Relaxed crystal structures

BaTa4O6 (P4/mmm), relaxed in r2SCANh:
{"group": "P4/mmm", "cell": {"a": 4.172, "c": 8.177}, "sites": [["Ba", "1a", 0, 0, 0], ["Ta", "2e", 0, 0.5, 0.5], ["Ta", "2h", 0.5, 0.5, 0.256], ["O", "1b", 0, 0, 0.5], ["O", "1c", 0.5, 0.5, 0], ["O", "4i", 0, 0.5, 0.2408]]}
